Relaxed structures from a DFT study of one Bi atom on free-standing monolayer 1H-WSe2 with one Se vacancy in the upper face

They can include metastable forms and reference structures, such as a clean host or a free molecule. Learned potentials proposed many of the starting structures, and made any amorphous part.

A slab (BiSe53W27, net moment 1 μB), relaxed in r2SCAN+rVV10:
81
Lattice="14.8463 8.5715 0 -14.8463 8.5715 0 0 0 17" pbc="T T F"
Se 1.639 2.844 6.603
Se -1.661 2.868 6.591
Se 4.944 2.856 6.603
Se -6.599 5.718 6.588
Se -3.303 5.724 6.59
Se -0.003 5.713 6.598
Se 3.297 5.707 6.597
Se 6.6 5.711 6.6
Se 9.906 5.72 6.606
Se -11.55 8.569 6.59
Se -8.247 8.575 6.592
Se -4.95 8.581 6.595
Se -1.651 8.577 6.592
Se 1.65 8.565 6.592
Se 4.95 8.562 6.595
Se 8.25 8.568 6.597
Se 11.552 8.576 6.612
Se 14.831 8.569 6.62
Se -6.597 11.435 6.599
Se -3.297 11.438 6.599
Se -0.002 11.427 6.595
Se 3.304 11.417 6.588
Se 6.6 11.423 6.588
Se 9.891 11.43 6.591
Se -1.639 14.3 6.616
Se 1.655 14.272 6.582
Se 4.95 14.283 6.594
W -13.212 9.489 8.249
W -1.643 0.986 8.282
W -6.604 3.814 8.256
W -3.31 3.82 8.255
W -0.026 3.807 8.265
W 3.291 3.807 8.265
W 6.598 3.808 8.266
W -8.244 6.668 8.257
W -4.953 6.673 8.257
W -1.654 6.674 8.259
W 1.65 6.665 8.262
W 4.947 6.659 8.264
W 8.248 6.666 8.267
W 11.545 6.677 8.276
W -9.899 9.516 8.26
W -6.6 9.528 8.262
W -3.298 9.53 8.262
W 0.002 9.52 8.259
W 3.3 9.516 8.258
W 6.598 9.521 8.259
W 9.89 9.532 8.263
W -4.947 12.385 8.268
W -1.645 12.379 8.266
W 1.657 12.373 8.254
W 4.953 12.372 8.255
W 0.054 15.243 8.269
W 3.288 15.226 8.258
Se 1.627 2.841 9.92
Se -4.958 2.867 9.924
Se -1.67 2.886 9.944
Se -6.599 5.717 9.924
Se -3.305 5.724 9.923
Se -0.005 5.718 9.925
Se 3.295 5.71 9.932
Se 6.597 5.712 9.932
Se 9.896 5.716 9.936
Se -11.553 8.552 9.925
Se -8.248 8.569 9.927
Se -4.95 8.576 9.926
Se -1.649 8.575 9.927
Se 1.651 8.569 9.927
Se 4.949 8.567 9.926
Se 8.246 8.573 9.93
Se 11.541 8.587 9.937
Se -9.903 11.423 9.927
Se -6.599 11.429 9.932
Se -3.296 11.432 9.933
Se 0.006 11.424 9.925
Se 3.305 11.42 9.921
Se 6.599 11.427 9.924
Se -1.632 14.295 9.927
Se 1.673 14.265 9.939
Se 4.952 14.28 9.917
Bi 14.825 8.569 10.418

A slab (BiSe53W27, net moment 1 μB), relaxed in r2SCAN+rVV10:
81
Lattice="14.8463 8.5715 0 -14.8463 8.5715 0 0 0 17" pbc="T T F"
Se -0.001 0.01 6.619
Se -4.949 2.878 6.6
Se -1.655 2.888 6.582
Se 1.653 2.889 6.582
Se 4.947 2.878 6.6
Se -9.905 5.74 6.602
Se -6.607 5.739 6.596
Se -3.307 5.744 6.589
Se -0.001 5.742 6.591
Se 3.305 5.744 6.589
Se 6.605 5.739 6.596
Se 9.903 5.74 6.602
Se -11.57 8.595 6.613
Se -8.26 8.595 6.599
Se -4.959 8.596 6.594
Se -1.655 8.597 6.586
Se 1.653 8.597 6.586
Se 4.957 8.596 6.594
Se 8.258 8.595 6.599
Se 11.568 8.595 6.613
Se -3.306 11.45 6.592
Se -0.001 11.445 6.589
Se 3.304 11.45 6.592
Se -6.603 11.452 6.596
Se 6.601 11.452 6.597
Se -1.65 14.302 6.602
Se 1.648 14.302 6.602
W -1.608 1.009 8.257
W 1.606 1.01 8.257
W -6.599 3.836 8.263
W -3.297 3.841 8.256
W -0.001 3.829 8.255
W 3.295 3.841 8.256
W 6.597 3.836 8.263
W -8.254 6.691 8.266
W -4.955 6.691 8.259
W -1.656 6.696 8.253
W 1.654 6.696 8.253
W 4.953 6.691 8.259
W 8.251 6.691 8.266
W 11.559 6.672 8.272
W -9.904 9.547 8.267
W -6.607 9.547 8.263
W -3.304 9.545 8.257
W -0.001 9.54 8.253
W 3.302 9.545 8.257
W 6.605 9.547 8.264
W 9.902 9.547 8.267
W -4.952 12.402 8.263
W -1.65 12.39 8.258
W 1.648 12.39 8.258
W 4.95 12.402 8.263
W -0.001 15.247 8.286
W 3.285 15.244 8.272
Se -4.945 2.885 9.926
Se -1.643 2.903 9.932
Se 1.64 2.903 9.932
Se 4.943 2.885 9.926
Se -9.899 5.733 9.932
Se -6.601 5.739 9.93
Se -3.301 5.745 9.923
Se -0.001 5.745 9.914
Se 3.299 5.745 9.923
Se 6.598 5.739 9.929
Se 9.897 5.733 9.932
Se -11.577 8.595 9.921
Se -8.257 8.595 9.933
Se -4.954 8.595 9.925
Se -1.652 8.595 9.922
Se 1.65 8.595 9.922
Se 4.952 8.595 9.926
Se 8.254 8.595 9.933
Se 11.575 8.595 9.921
Se -3.303 11.445 9.925
Se -0.001 11.437 9.923
Se 3.301 11.445 9.925
Se -6.603 11.452 9.929
Se 6.601 11.452 9.929
Se -1.653 14.281 9.942
Se 1.651 14.281 9.942
Bi 0.001 0 10.418

A slab (BiSe53W27, net moment 1 μB), relaxed in r2SCAN+rVV10:
81
Lattice="14.8463 8.5715 0 -14.8463 8.5715 0 0 0 17" pbc="T T F"
Bi 0.003 2.078 5.196
Se -0.001 17.136 8.235
Se -1.666 2.833 8.411
Se 1.664 2.833 8.411
Se -0.001 5.713 8.445
Se -11.564 8.59 8.407
Se 11.562 8.591 8.407
Se -4.95 14.282 8.448
Se -1.622 14.285 8.412
Se 1.62 14.284 8.412
Se 4.948 14.282 8.448
Se 4.951 2.858 8.46
Se -6.6 5.713 8.473
Se -3.304 5.705 8.466
Se 3.301 5.705 8.466
Se 6.597 5.714 8.473
Se -8.254 8.574 8.466
Se -4.95 8.569 8.48
Se -1.653 8.568 8.472
Se 1.65 8.568 8.472
Se 4.948 8.569 8.48
Se 8.252 8.574 8.466
Se -6.598 11.425 8.473
Se -3.294 11.427 8.466
Se -0.001 11.421 8.46
Se 3.292 11.427 8.466
Se 6.596 11.425 8.473
Se 9.893 11.429 8.46
W -1.533 0.883 10.005
W 1.53 0.884 10.005
W -0.001 15.368 10.014
W -3.292 3.784 10.119
W -0.001 3.767 10.071
W 3.289 3.784 10.12
W -8.262 6.668 10.128
W -4.947 6.658 10.14
W -1.648 6.65 10.127
W 1.646 6.65 10.127
W 4.945 6.658 10.141
W 8.26 6.668 10.128
W -9.927 9.524 10.114
W -6.607 9.521 10.14
W -3.297 9.527 10.14
W -0.001 9.523 10.134
W 3.295 9.527 10.14
W 6.605 9.521 10.14
W 9.924 9.524 10.114
W -8.251 12.377 10.135
W -4.94 12.387 10.128
W -1.635 12.399 10.116
W 1.633 12.399 10.116
W 4.938 12.387 10.128
W 8.249 12.377 10.135
W -3.265 15.255 10.074
W 3.263 15.255 10.074
Se -1.592 2.747 11.728
Se 1.589 2.747 11.728
Se -11.673 8.574 11.726
Se 11.671 8.574 11.726
Se -1.587 14.386 11.73
Se 1.586 14.385 11.73
Se -6.61 5.713 11.798
Se -3.286 5.684 11.795
Se -0.001 5.659 11.77
Se 3.284 5.684 11.795
Se 6.608 5.713 11.798
Se -8.283 8.572 11.793
Se -4.951 8.569 11.804
Se -1.647 8.559 11.797
Se 1.645 8.559 11.797
Se 4.948 8.569 11.804
Se 8.28 8.572 11.793
Se -9.915 11.415 11.793
Se -6.593 11.434 11.798
Se -0.001 11.445 11.792
Se 6.591 11.434 11.798
Se 9.913 11.415 11.792
Se -3.282 11.452 11.794
Se 3.28 11.452 11.794
Se -4.905 14.309 11.772
Se 4.903 14.309 11.772

A slab (BiSe53W27, net moment 1 μB), relaxed in r2SCAN+rVV10:
81
Lattice="14.8463 8.5715 0 -14.8463 8.5715 0 0 0 17" pbc="T T F"
Bi -13.106 9.566 5.939
Se 1.473 3.442 7.322
Se -11.127 8.124 7.316
Se 4.79 2.767 7.527
Se 3.306 5.94 7.549
Se -8.049 8.466 7.548
Se -1.762 2.896 7.574
Se 6.572 5.708 7.623
Se -0.11 5.901 7.638
Se 11.536 8.584 7.629
Se -6.617 11.41 7.623
Se 5.055 14.097 7.637
Se 1.626 14.169 7.574
Se -1.645 14.272 7.63
Se -6.558 5.649 7.687
Se -3.334 5.731 7.701
Se 9.9 5.717 7.674
Se -4.91 8.558 7.69
Se -1.689 8.615 7.702
Se 1.613 8.64 7.688
Se 4.955 8.612 7.69
Se 8.228 8.554 7.672
Se -3.325 11.422 7.672
Se -0.045 11.415 7.708
Se 3.296 11.391 7.701
Se 6.616 11.374 7.702
Se 9.862 11.398 7.707
W 2.54 1.466 8.583
Se 0.377 0.218 8.81
W 3.218 4.047 9.144
W -9.733 9.337 9.143
W 6.524 3.767 9.242
W -0.192 3.944 9.224
W 3.319 15.006 9.223
W -1.795 1.072 9.302
W -3.326 3.808 9.348
W -8.213 6.626 9.307
W 8.216 6.647 9.317
W 1.631 6.719 9.308
W 4.937 6.684 9.312
W 11.586 6.69 9.317
W -6.589 9.507 9.312
W -4.982 12.365 9.317
W 1.634 12.36 9.348
W 0.031 15.053 9.302
W -4.963 6.659 9.368
W -1.702 6.727 9.374
W -3.316 9.547 9.373
W -0.041 9.534 9.378
W 3.285 9.517 9.369
W 6.609 9.498 9.374
W 9.873 9.472 9.353
W 4.974 12.307 9.374
W 8.236 12.342 9.378
W -1.707 12.387 9.353
Se 1.588 2.784 10.572
Se -11.641 8.555 10.572
Se 4.817 2.782 10.781
Se 6.558 5.636 10.946
Se -6.687 11.434 10.946
Se -1.647 2.88 11.001
Se -6.612 5.693 11.024
Se -3.33 5.708 11.035
Se -0.023 5.738 10.982
Se 3.275 5.733 10.981
Se 9.896 5.714 10.96
Se -8.245 8.543 10.98
Se 4.943 8.545 11.023
Se 8.241 8.511 11.026
Se -4.975 8.582 11.023
Se 1.624 8.572 11.025
Se 11.572 8.567 11.011
Se -0.039 11.443 11.021
Se 3.278 11.407 11.035
Se 9.89 11.389 11.021
Se -3.356 11.454 11.026
Se -1.641 14.311 11.011
Se 1.671 14.278 11.001
Se 4.957 14.256 10.981
Se -1.686 8.6 11.061
Se 6.604 11.384 11.061

A slab (BiSe53W27, net moment 1 μB), relaxed in r2SCAN+rVV10:
81
Lattice="14.8463 8.5715 0 -14.8463 8.5715 0 0 0 17" pbc="T T F"
Bi -0.055 17.091 5.43
Se -0.004 17.133 8.088
Se -1.664 2.84 8.17
Se 1.664 2.838 8.174
Se -4.949 2.858 8.229
Se -9.897 5.713 8.219
Se -6.596 5.714 8.238
Se -3.3 5.71 8.233
Se 0.003 5.713 8.218
Se 3.305 5.709 8.232
Se 6.603 5.714 8.239
Se -11.556 8.59 8.177
Se -8.248 8.574 8.232
Se -4.947 8.571 8.247
Se -1.648 8.57 8.238
Se 1.654 8.569 8.238
Se 4.953 8.569 8.247
Se 8.255 8.574 8.233
Se 11.564 8.595 8.181
Se -9.893 11.428 8.231
Se -6.594 11.428 8.239
Se -3.291 11.427 8.233
Se 0.003 11.421 8.228
Se 3.298 11.426 8.233
Se 6.601 11.426 8.239
Se -4.939 14.288 8.222
Se -1.618 14.28 8.179
Se 1.628 14.276 8.171
W -1.556 0.931 9.791
W 1.559 0.907 9.783
W -0.003 3.764 9.844
W -3.252 15.259 9.849
W 0.022 15.317 9.793
W 3.258 15.252 9.845
W -6.594 3.808 9.902
W -3.281 3.789 9.885
W 3.285 3.789 9.884
W -8.255 6.671 9.895
W -4.945 6.66 9.907
W -1.646 6.655 9.895
W 1.653 6.654 9.895
W 4.95 6.657 9.907
W 8.263 6.67 9.896
W -9.919 9.518 9.884
W -6.604 9.524 9.907
W -3.292 9.528 9.907
W 0.004 9.522 9.902
W 3.298 9.526 9.907
W 6.61 9.523 9.907
W 9.924 9.523 9.884
W -8.246 12.379 9.902
W -4.936 12.387 9.896
W -1.634 12.398 9.884
W 1.642 12.4 9.885
W 4.944 12.385 9.895
Se -1.595 2.77 11.517
Se 1.595 2.759 11.506
Se -9.938 5.738 11.537
Se 0.003 5.664 11.537
Se -11.66 8.571 11.502
Se 11.663 8.579 11.503
Se -4.9 14.311 11.539
Se -1.585 14.372 11.508
Se 1.602 14.368 11.517
Se -4.929 2.846 11.557
Se -6.605 5.714 11.567
Se -3.285 5.689 11.561
Se 3.289 5.686 11.562
Se 6.612 5.713 11.567
Se -8.275 8.572 11.562
Se -4.947 8.571 11.57
Se -1.643 8.561 11.566
Se 1.649 8.56 11.566
Se 4.953 8.569 11.57
Se 8.281 8.572 11.563
Se -9.914 11.416 11.555
Se -6.59 11.435 11.567
Se 0.004 11.444 11.557
Se 3.288 11.449 11.561
Se 6.596 11.434 11.566
Se -3.28 11.451 11.562

A slab (BiSe53W27, net moment 1 μB), relaxed in r2SCAN+rVV10:
81
Lattice="14.8463 8.5715 0 -14.8463 8.5715 0 0 0 17" pbc="T T F"
Bi 1.592 14.146 5.517
Se 0.001 0.002 7.905
Se -1.659 2.828 8.09
Se 1.666 2.835 8.083
Se 4.957 2.86 8.134
Se -9.897 5.719 8.12
Se -3.299 5.704 8.145
Se 0.001 5.712 8.126
Se 3.302 5.708 8.141
Se 6.599 5.715 8.15
Se 9.896 5.713 8.126
Se -11.55 8.594 8.08
Se -8.248 8.575 8.145
Se 8.252 8.576 8.143
Se 11.561 8.591 8.094
Se -6.594 11.426 8.148
Se -3.289 11.433 8.147
Se -0.004 11.412 8.132
Se 3.298 11.421 8.138
Se 9.895 11.429 8.138
Se -1.615 14.295 8.088
Se -6.596 5.716 8.151
Se -4.946 8.57 8.157
Se -1.651 8.565 8.15
Se 1.653 8.569 8.155
Se 4.951 8.568 8.156
Se 6.595 11.43 8.152
Se 1.614 14.288 8.15
W 13.316 9.446 9.691
W -13.301 9.457 9.676
W -0.06 15.406 9.71
W -6.594 3.809 9.812
W -3.287 3.781 9.794
W 0.002 3.768 9.751
W 3.293 3.786 9.79
W 1.648 6.649 9.806
W -11.545 6.709 9.762
W -8.259 6.666 9.807
W -4.943 6.66 9.818
W -1.645 6.65 9.806
W 4.945 6.658 9.817
W 8.259 6.671 9.805
W -9.922 9.529 9.79
W -6.601 9.524 9.817
W -3.293 9.527 9.817
W -0.005 9.524 9.814
W 3.303 9.529 9.819
W 6.604 9.521 9.817
W 9.921 9.526 9.795
W -8.247 12.378 9.811
W -4.94 12.39 9.805
W -1.626 12.408 9.795
W 1.633 12.359 9.795
W 4.932 12.396 9.803
W -3.267 15.25 9.756
Se -1.589 2.743 11.407
Se 1.596 2.747 11.401
Se -11.665 8.587 11.415
Se 11.666 8.571 11.409
Se -1.601 14.386 11.43
Se 1.579 14.389 11.376
Se -4.931 2.846 11.47
Se 4.934 2.848 11.467
Se -9.934 5.74 11.461
Se -6.605 5.715 11.477
Se -3.283 5.681 11.471
Se 0.002 5.659 11.451
Se 3.286 5.682 11.472
Se 6.608 5.713 11.475
Se 9.936 5.738 11.451
Se -8.278 8.574 11.469
Se -4.946 8.571 11.482
Se -1.647 8.557 11.478
Se 1.648 8.56 11.474
Se 4.951 8.567 11.483
Se 8.278 8.573 11.473
Se -6.591 11.435 11.476
Se -0.004 11.441 11.478
Se 3.286 11.45 11.479
Se 6.59 11.438 11.471
Se -3.279 11.455 11.468
